Relaxed point defects in MgSbBiO6 (P42nm)

Each is one defect in a periodic cell, named by the atoms that it adds and removes. Nearby atoms may have rearranged, and its site needn't be the most stable one. Unless it was free, the lattice is the bulk crystal's, which may come from another functional.

Sb in place of one O atom (Bi8Mg8O47Sb9, charge +7), loosely relaxed in r2SCAN:
72
Lattice="-9.514 0 0 0 -9.514 0 -4.757 -4.757 9.5108" pbc="T T T"
Mg -0.017 -9.461 0.021
Bi -7.068 -7.082 1.439
Bi -7.248 -2.424 1.532
O -5.739 -8.671 1.612
Bi -2.482 -7.169 1.59
O -8.51 -5.589 1.635
O -5.811 -3.986 1.621
O -0.969 -3.898 1.58
Bi -2.355 -2.338 1.631
O -8.62 -0.831 1.64
O -3.81 -0.831 1.578
O -1.021 -8.689 1.685
O -3.949 -5.643 1.673
O -6.178 -11.046 3.137
Sb -4.828 -9.647 3.069
O -8.181 -8.04 3.084
O -10.879 -6.212 3.102
Sb -9.574 -4.734 3.082
Sb -4.757 -4.609 3.132
Sb -9.574 -9.578 3.152
O -8.221 -3.313 3.195
O -3.425 -3.216 3.193
O -10.92 -10.983 3.284
O -3.528 -8.065 3.303
O -6.083 -6.335 3.336
Sb -7.344 -7.162 4.579
O -3.929 -10.412 4.651
O -8.487 -10.3 4.69
O -5.949 -8.653 4.68
O -10.266 -8.513 4.712
Mg -11.554 -7.05 4.727
O -8.654 -5.764 4.689
O -3.796 -5.528 4.677
O -10.491 -3.956 4.65
O -5.842 -3.927 4.652
Mg -7.208 -2.388 4.723
Mg -2.422 -2.431 4.733
Mg -4.592 -7.236 4.766
O -3.447 -7.979 6.249
O -6.391 -6.562 6.196
O -11.017 -11.171 6.33
Bi -9.662 -9.704 6.348
O -8.188 -12.686 6.387
O -3.389 -12.632 6.367
O -6.193 -11.2 6.393
Bi -4.768 -9.711 6.422
O -11.035 -6.218 6.403
Bi -9.604 -4.687 6.396
Bi -4.802 -4.553 6.362
O -10.53 -8.544 7.844
O -8.541 -5.86 7.825
Sb -11.922 -11.921 7.907
Sb -7.221 -11.904 7.946
O -8.435 -10.29 7.903
O -5.913 -8.653 7.87
Sb -11.988 -7.131 7.866
O -3.949 -5.744 7.851
O -5.959 -13.472 7.957
O -10.609 -13.393 7.995
O -13.228 -10.423 8.011
Sb -7.037 -7.072 8.081
O -10.886 -10.977 9.319
O -12.952 -8.037 9.34
O -12.882 -12.766 9.405
O -8.213 -12.784 9.417
O -6.241 -11.051 9.434
O -11.034 -6.279 9.388
Mg -4.823 -9.559 9.508
Mg -9.519 -9.432 9.487
O -8.078 -7.98 9.467
O -6.109 -6.209 9.501
Mg -9.578 -4.837 9.485

Sb in place of one O atom (Bi8Mg8O47Sb9, charge +4, atomic moments summing to 0.9 μB), loosely relaxed in r2SCAN:
72
Lattice="-9.514 0 0 0 -9.514 0 -4.757 -4.757 9.5108" pbc="T T T"
Mg -9.513 -9.451 0.015
Bi -7.056 -7.069 1.544
Bi -7.24 -2.415 1.523
O -5.713 -8.676 1.625
O -1.053 -8.702 1.649
Bi -2.492 -7.165 1.597
O -8.535 -5.579 1.624
O -5.827 -4.003 1.622
O -0.961 -3.896 1.565
Bi -2.385 -2.368 1.602
O -8.632 -0.844 1.609
O -3.803 -0.824 1.577
O -3.992 -5.668 1.676
O -6.166 -11.049 3.116
Sb -9.596 -9.584 3.113
Sb -4.81 -9.64 3.093
O -8.22 -8.057 3.071
O -10.899 -6.195 3.108
Sb -9.566 -4.724 3.082
O -10.929 -11.008 3.234
Sb -4.809 -4.654 3.153
O -8.223 -3.282 3.174
O -3.445 -3.272 3.16
O -3.545 -8.025 3.317
O -6.186 -6.367 3.449
O -3.847 -10.471 4.605
O -8.531 -10.343 4.629
O -5.848 -8.751 4.641
O -10.398 -8.572 4.633
O -8.61 -5.656 4.615
O -10.522 -3.913 4.617
Mg -11.647 -7.06 4.711
O -3.801 -5.54 4.673
O -5.801 -3.862 4.659
Mg -7.201 -2.375 4.712
Mg -2.428 -2.446 4.728
Sb -7.613 -7.38 4.83
Mg -4.746 -7.185 4.79
O -3.439 -7.927 6.244
Bi -9.649 -9.66 6.327
O -6.146 -6.39 6.263
Bi -9.591 -4.681 6.345
O -8.149 -12.691 6.383
O -3.375 -12.661 6.4
O -11.024 -11.156 6.363
O -6.214 -11.177 6.389
Bi -4.719 -9.73 6.377
O -10.989 -6.252 6.374
Bi -4.823 -4.587 6.382
O -5.892 -8.651 7.839
O -8.485 -5.824 7.8
Sb -7.209 -11.886 7.948
O -8.465 -10.329 7.923
O -10.566 -8.55 7.864
Sb -11.974 -7.108 7.859
O -13.348 -5.659 7.896
O -10.584 -13.397 7.986
O -5.903 -13.403 7.996
Sb -11.907 -11.934 7.962
O -13.23 -10.456 8.033
Sb -6.986 -7.055 8.016
O -12.941 -8.028 9.331
O -8.199 -12.786 9.413
O -10.88 -10.992 9.376
O -8.069 -7.98 9.411
O -10.992 -6.288 9.392
O -12.848 -12.771 9.47
O -6.258 -11.019 9.451
Mg -4.817 -9.55 9.492
Mg -9.53 -9.442 9.482
O -6.1 -6.217 9.485
Mg -9.56 -4.825 9.478

Sb in place of one O atom (Bi8Mg8O47Sb9, charge +6, atomic moments summing to 0.8 μB), loosely relaxed in r2SCAN:
72
Lattice="-9.514 0 0 0 -9.514 0 -4.757 -4.757 9.5108" pbc="T T T"
Mg -0.009 -9.451 0.017
Bi -7.058 -7.072 1.49
Bi -7.246 -2.42 1.528
O -5.724 -8.672 1.626
Bi -2.49 -7.167 1.594
O -8.514 -5.575 1.633
O -5.827 -4.003 1.624
O -0.971 -3.903 1.574
Bi -2.367 -2.354 1.621
O -8.623 -0.834 1.625
O -3.8 -0.824 1.581
O -1.047 -8.7 1.667
O -3.988 -5.667 1.679
O -6.167 -11.048 3.127
Sb -9.586 -9.578 3.13
Sb -4.814 -9.646 3.086
O -8.205 -8.045 3.067
O -10.879 -6.212 3.104
Sb -9.569 -4.727 3.083
Sb -4.786 -4.628 3.143
O -8.233 -3.284 3.187
O -3.438 -3.243 3.175
O -10.918 -10.998 3.266
O -3.537 -8.045 3.315
O -6.162 -6.379 3.42
O -3.881 -10.443 4.642
O -10.512 -3.94 4.642
O -8.497 -10.298 4.672
O -5.885 -8.72 4.685
O -10.335 -8.543 4.681
Sb -7.468 -7.276 4.704
Mg -11.606 -7.052 4.717
O -8.617 -5.687 4.659
O -3.799 -5.528 4.673
O -5.829 -3.896 4.654
Mg -7.204 -2.377 4.717
Mg -2.427 -2.445 4.733
Mg -4.674 -7.204 4.777
O -3.452 -7.958 6.246
O -6.245 -6.47 6.218
O -11.015 -11.171 6.348
Bi -9.662 -9.684 6.33
O -8.182 -12.679 6.383
O -3.388 -12.646 6.39
O -6.191 -11.193 6.391
Bi -4.746 -9.717 6.395
O -11.011 -6.236 6.387
Bi -9.598 -4.687 6.37
Bi -4.82 -4.572 6.368
O -5.902 -8.663 7.845
O -10.54 -8.55 7.841
O -8.511 -5.852 7.793
Sb -11.916 -11.932 7.938
Sb -7.218 -11.894 7.943
O -8.447 -10.292 7.895
Sb -11.982 -7.12 7.861
O -13.413 -5.705 7.869
O -10.599 -13.405 7.987
O -5.944 -13.446 7.973
O -13.226 -10.428 8.009
Sb -6.997 -7.06 8.042
O -10.883 -10.984 9.344
O -12.946 -8.033 9.333
O -12.869 -12.762 9.44
O -8.213 -12.778 9.412
O -6.256 -11.034 9.439
O -8.064 -7.972 9.432
O -11.009 -6.291 9.389
Mg -4.819 -9.557 9.501
Mg -9.522 -9.432 9.482
O -6.096 -6.217 9.495
Mg -9.568 -4.834 9.483

Sb in place of one Mg atom (Bi8Mg7O48Sb9, charge +3), loosely relaxed in r2SCAN:
72
Lattice="-9.514 0 0 0 -9.514 0 -4.757 -4.757 9.5108" pbc="T T T"
O -0.868 -8.644 1.52
Bi -2.431 -7.086 1.549
Bi -7.085 -2.432 1.548
O -8.647 -0.873 1.52
O -5.643 -8.611 1.589
Bi -7.102 -7.103 1.602
O -8.613 -5.648 1.589
O -3.892 -5.626 1.572
O -5.623 -3.892 1.572
O -0.902 -3.871 1.589
Bi -2.415 -2.416 1.602
O -3.871 -0.905 1.589
O -10.909 -10.91 3.132
O -6.205 -10.907 3.133
Sb -4.758 -9.516 3.129
O -8.118 -8.126 3.134
O -3.307 -8.129 3.134
O -10.904 -6.208 3.134
Sb -9.515 -4.759 3.129
Sb -4.758 -4.76 3.115
O -8.123 -3.313 3.133
Sb -9.515 -9.516 3.174
O -6.159 -6.163 3.191
O -3.353 -3.36 3.191
O -8.584 -10.448 4.637
O -3.835 -10.441 4.63
O -10.444 -8.585 4.638
O -5.682 -8.593 4.631
O -8.591 -5.684 4.63
O -3.823 -5.695 4.608
O -10.437 -3.834 4.63
O -5.693 -3.824 4.608
Mg -7.143 -7.146 4.713
Mg -2.376 -7.141 4.718
Mg -7.139 -2.378 4.718
Mg -2.372 -2.374 4.712
Bi -4.757 -4.76 6.223
O -11.003 -11.003 6.331
Bi -9.514 -9.517 6.304
Bi -4.757 -9.517 6.304
O -8.027 -8.03 6.332
Bi -9.514 -4.76 6.304
O -3.285 -3.287 6.349
O -6.22 -11.047 6.379
O -3.296 -7.985 6.378
O -11.048 -6.22 6.378
O -6.232 -6.23 6.35
O -7.982 -3.299 6.379
Sb -11.883 -11.886 7.848
Sb -7.145 -7.147 7.848
O -10.495 -13.298 7.913
Sb -7.176 -11.856 7.896
O -13.298 -10.498 7.915
O -8.568 -10.467 7.922
O -10.463 -8.567 7.922
O -5.729 -8.532 7.914
Sb -11.854 -7.177 7.896
O -8.534 -5.734 7.915
O -5.69 -13.337 7.967
O -13.34 -5.695 7.966
O -12.865 -12.869 9.405
O -8.035 -12.838 9.393
O -11.012 -11.01 9.392
O -6.196 -10.993 9.393
O -12.835 -8.038 9.392
O -8.02 -8.021 9.392
O -10.997 -6.193 9.392
O -6.164 -6.161 9.406
Mg -9.515 -9.516 9.457
Mg -4.758 -9.516 9.464
Mg -9.516 -4.758 9.464
Sb -4.757 -4.758 9.457

Bi in place of one Mg atom (Bi17Mg15O96Sb16, charge +2, atomic moments summing to 0.9 μB), loosely relaxed in r2SCAN:
144
Lattice="0 9.514 -9.5108 9.514 0 -9.5108 -9.514 0 -9.5108" pbc="T T T"
O -1.404 8.111 -25.379
Mg -2.365 7.149 -23.793
O 0.929 8.584 -23.839
Bi -0.002 4.764 -22.225
O 1.497 6.24 -22.172
O -1.489 8.024 -22.164
O 3.274 8.017 -22.172
Bi -4.75 9.512 -22.225
O 0.973 3.772 -20.626
O -0.978 5.707 -20.613
O 3.799 5.714 -20.625
Sb -2.382 7.132 -20.64
Sb 2.387 7.127 -20.64
O -3.807 8.535 -20.613
O 0.977 8.536 -20.59
O 5.742 8.54 -20.626
O -1.421 3.25 -19.141
Mg 0.008 4.753 -19.065
O -3.308 6.205 -19.14
O 1.472 6.189 -19.14
O 3.324 8.042 -19.14
O -6.264 8.093 -19.141
O -1.459 8.054 -19.14
Mg 4.76 9.505 -19.065
Bi -2.435 2.434 -17.452
Bi -7.08 7.079 -17.452
Bi -2.382 7.131 -17.472
Bi 2.386 7.128 -17.473
O 0.898 8.616 -17.465
Bi 2.438 2.438 -17.407
O -3.892 3.891 -17.436
O 0.892 3.851 -17.425
O -5.622 5.622 -17.436
O -0.898 5.624 -17.431
O 3.877 5.637 -17.413
Bi 7.076 7.075 -17.407
O -3.889 8.615 -17.431
O 5.662 8.621 -17.425
O -0.913 0.914 -17.343
O -8.601 8.6 -17.342
O -3.335 1.407 -15.864
O 1.404 1.403 -15.868
O -6.165 3.348 -15.87
O -1.408 3.335 -15.864
Sb -4.757 4.757 -15.876
Sb -0.001 4.759 -15.892
Sb 4.757 4.757 -15.872
O -8.106 6.178 -15.864
O -3.348 6.165 -15.87
O 1.418 6.157 -15.875
O -6.178 8.106 -15.864
O -1.409 8.105 -15.887
O 3.357 8.095 -15.875
Sb -4.754 9.513 -15.892
Sb 0 0 -15.783
O 3.356 3.355 -15.798
O 6.158 6.157 -15.798
O 0.936 8.577 -14.467
O 3.823 0.916 -14.39
O -3.829 3.829 -14.39
O 0.917 3.822 -14.39
O 5.685 3.829 -14.376
O -5.685 5.685 -14.389
O -0.918 5.686 -14.388
O 3.829 5.684 -14.376
O 8.598 5.691 -14.39
O -3.828 8.595 -14.388
O 5.691 8.597 -14.39
O -0.929 0.929 -14.328
Mg -2.381 2.381 -14.293
Mg 2.365 2.365 -14.282
Mg -7.133 7.133 -14.293
Mg -2.372 7.141 -14.331
Mg 2.386 7.128 -14.32
Bi 4.75 0.001 -12.714
O -3.274 1.497 -12.661
O 1.49 1.489 -12.653
O 6.252 1.49 -12.67
O -6.242 3.272 -12.717
O -1.497 3.273 -12.661
O 3.27 3.27 -12.664
O 8.024 3.262 -12.671
Bi 0.002 4.749 -12.714
Bi -4.757 4.756 -12.723
Bi 4.757 4.756 -12.721
O -3.272 6.242 -12.717
O 6.244 6.243 -12.664
O 1.49 6.251 -12.67
O -1.482 8.031 -12.675
O 3.262 8.024 -12.67
Bi 0 -0.001 -12.65
O 8.531 0.984 -11.204
Sb -7.096 2.417 -11.183
Sb -2.418 7.096 -11.183
O 0.983 8.529 -11.203
O -5.741 0.973 -11.115
O -0.977 0.977 -11.08
O 3.807 0.978 -11.102
Sb -2.387 2.386 -11.129
Sb 2.382 2.381 -11.129
Sb 7.089 2.425 -11.147
O -3.799 3.799 -11.114
O 0.979 3.806 -11.102
O 5.706 3.807 -11.092
O -0.973 5.741 -11.115
O 3.808 5.706 -11.092
Sb 2.425 7.088 -11.147
Mg -4.76 0.008 -9.554
Mg 0 0 -9.557
O 6.265 1.42 -9.63
O -8.011 1.5 -9.616
O -3.324 1.472 -9.63
O 1.459 1.459 -9.63
O -6.212 3.303 -9.631
O -1.472 3.324 -9.63
O 3.308 3.308 -9.629
Mg -4.757 4.757 -9.55
Mg -0.008 4.76 -9.554
Mg 4.757 4.757 -9.553
O -3.303 6.211 -9.631
O 1.422 6.263 -9.63
O -1.501 8.012 -9.616
O -0.897 0.897 -7.954
Bi -2.386 2.385 -7.962
Bi 2.382 2.382 -7.962
O -5.662 0.892 -7.914
O 3.889 0.898 -7.92
O -3.877 3.877 -7.903
O 0.898 3.889 -7.92
O -0.892 5.662 -7.914
Sb 0 -0.001 -6.455
Sb 4.754 0.001 -6.381
O -3.356 1.418 -6.364
O 1.409 1.408 -6.376
O -1.418 3.356 -6.364
Sb 0.001 4.754 -6.381
O -0.936 0.936 -4.955
O 3.828 0.918 -4.877
O 0.918 3.827 -4.877
Mg -2.386 2.385 -4.81
Mg 2.372 2.372 -4.821
Bi 0.001 -0.001 -3.346
O 1.483 1.481 -3.164
Bi 0 0 -0.047
